Relaxed structures: Fm-3m Au(111) on Pnna BiTaO4(100)

8 cells of Au(111) on 1 of BiTaO4(100), with [1-21] along [001]; the film is strained by +1.1% and −1.4% in the plane and +0.2% along its normal. The learned potential PET-MAD placed the film on the substrate, for up to three pairs of terminations. DFT then relaxed up to 6 Å on each side of the interface, with the rest of the substrate held and the rest of the film rigid, and the same atoms of each slab alone.

The interface (Au40Bi14O56Ta14), relaxed in r2SCAN+rVV10:
124
Lattice="4.963 0 0 0 11.7559 0 0 0 44.8" pbc="T T F"
O 3.046 4.445 7.006
O 4.548 1.93 7.283
O 2.477 9.231 7.449
Bi 1.296 6.186 7.815
O 4.877 7.752 7.853
Bi 0.817 0.431 8.064
Ta 3.667 3.33 8.235
O 2.233 2.087 8.805
Ta 3.588 8.851 8.763
O 0.246 4.277 8.976
O 4.397 10.716 9.018
O 2.639 6.998 9.228
O 2.687 4.279 9.907
O 0.161 1.385 9.966
O 2.449 9.464 10.366
Ta 1.31 2.989 10.454
O 4.804 8.193 10.531
Bi 3.651 6.025 10.96
Bi 3.79 11.647 10.988
Ta 1.202 8.804 11.641
O 2.465 2.193 11.683
O 0.048 3.651 11.67
O 1.995 6.988 11.922
O 0.461 10.652 11.9
O 4.525 1.143 12.923
O 2.92 4.735 12.923
Ta 3.722 2.939 13.195
O 0.035 8.172 13.224
O 2.446 9.462 13.224
Bi 1.121 0 13.839
Bi 1.36 5.878 13.839
O 2.446 2.294 14.454
O 0.035 3.584 14.454
Ta 3.722 8.817 14.483
O 2.92 7.021 14.756
O 4.525 10.613 14.756
O 0.438 1.143 15.74
O 2.043 4.735 15.74
Ta 1.241 2.939 16.012
O 4.928 8.172 16.041
O 2.517 9.462 16.041
Bi 3.842 0 16.656
Bi 3.603 5.878 16.656
O 2.517 2.294 17.271
O 4.928 3.584 17.271
Ta 1.241 8.817 17.3
O 2.043 7.021 17.573
O 0.438 10.613 17.573
O 4.525 1.143 18.557
O 2.92 4.735 18.557
Ta 3.722 2.939 18.829
O 0.035 8.172 18.858
O 2.446 9.462 18.858
Bi 1.121 0 19.473
Bi 1.36 5.878 19.473
O 2.446 2.294 20.088
O 0.035 3.584 20.088
Ta 3.722 8.817 20.117
O 2.92 7.021 20.39
O 4.525 10.613 20.39
O 1.994 4.783 21.438
O 0.507 1.083 21.456
O 0.042 8.019 21.563
O 2.415 9.577 21.557
Ta 1.264 2.937 21.671
Bi 3.661 5.841 22.289
Bi 3.811 0.082 22.363
Ta 1.238 8.811 22.798
O 2.546 2.328 22.9
O 4.93 3.532 22.932
O 2.465 7.35 23.316
O 4.78 10.099 23.326
O 2.959 4.844 24.237
O 2.248 9.944 24.234
O 4.587 1.136 24.272
O 0.201 7.77 24.331
Ta 3.765 3.022 24.541
Ta 3.779 9.026 24.897
Bi 1.549 6.124 25.329
Bi 1.195 0.372 25.529
O 2.44 2.202 25.667
O 4.917 3.648 25.811
O 2.879 7.713 25.966
O 4.538 10.158 26.092
Au 0.108 0.841 28.132
Au 2.593 2.295 28.114
Au 0.085 3.78 28.078
Au 2.556 5.22 28.132
Au 0.1 6.663 28.2
Au 2.567 8.142 28.293
Au 0.118 9.599 28.296
Au 2.57 11.12 28.255
Au 4.24 2.291 30.496
Au 1.748 3.723 30.499
Au 4.244 5.164 30.53
Au 1.767 0.847 30.567
Au 1.78 6.643 30.594
Au 4.27 8.133 30.58
Au 1.788 9.622 30.581
Au 4.263 11.133 30.577
Au 3.429 0.802 32.914
Au 0.947 2.272 32.914
Au 3.429 3.741 32.914
Au 0.947 5.21 32.914
Au 3.429 6.68 32.914
Au 0.947 8.149 32.914
Au 3.429 9.619 32.914
Au 0.947 11.088 32.914
Au 0.129 0.797 35.291
Au 2.61 2.267 35.291
Au 0.129 3.736 35.291
Au 2.61 5.206 35.291
Au 0.129 6.675 35.291
Au 2.61 8.145 35.291
Au 0.129 9.614 35.291
Au 2.61 11.084 35.291
Au 1.79 0.798 37.726
Au 4.271 2.268 37.726
Au 1.79 3.737 37.726
Au 4.271 5.207 37.726
Au 1.79 6.676 37.726
Au 4.271 8.146 37.726
Au 1.79 9.615 37.726
Au 4.271 11.085 37.726

The strained slab of Fm-3m Au(111) alone (Au40), relaxed in r2SCAN+rVV10:
40
Lattice="4.963 0 0 0 11.7559 0 0 0 23.04" pbc="T T F"
Au 0.05 0.763 6.809
Au 2.531 2.232 6.808
Au 0.05 3.701 6.808
Au 2.531 5.17 6.807
Au 0.05 6.639 6.808
Au 2.531 8.109 6.809
Au 0.05 9.579 6.81
Au 2.531 11.049 6.81
Au 1.739 0.759 9.179
Au 4.22 2.228 9.178
Au 1.738 3.698 9.178
Au 4.219 5.166 9.178
Au 1.738 6.635 9.178
Au 4.22 8.105 9.178
Au 1.739 9.575 9.179
Au 4.221 11.045 9.178
Au 3.412 0.754 11.529
Au 0.931 2.224 11.529
Au 3.412 3.693 11.529
Au 0.931 5.162 11.529
Au 3.412 6.632 11.529
Au 0.931 8.101 11.529
Au 3.412 9.571 11.529
Au 0.931 11.04 11.529
Au 0.112 0.749 13.906
Au 2.593 2.219 13.906
Au 0.112 3.688 13.906
Au 2.593 5.158 13.906
Au 0.112 6.627 13.906
Au 2.593 8.097 13.906
Au 0.112 9.566 13.906
Au 2.593 11.036 13.906
Au 1.773 0.75 16.34
Au 4.254 2.22 16.34
Au 1.773 3.689 16.34
Au 4.254 5.159 16.34
Au 1.773 6.628 16.34
Au 4.254 8.098 16.34
Au 1.773 9.567 16.34
Au 4.254 11.037 16.34
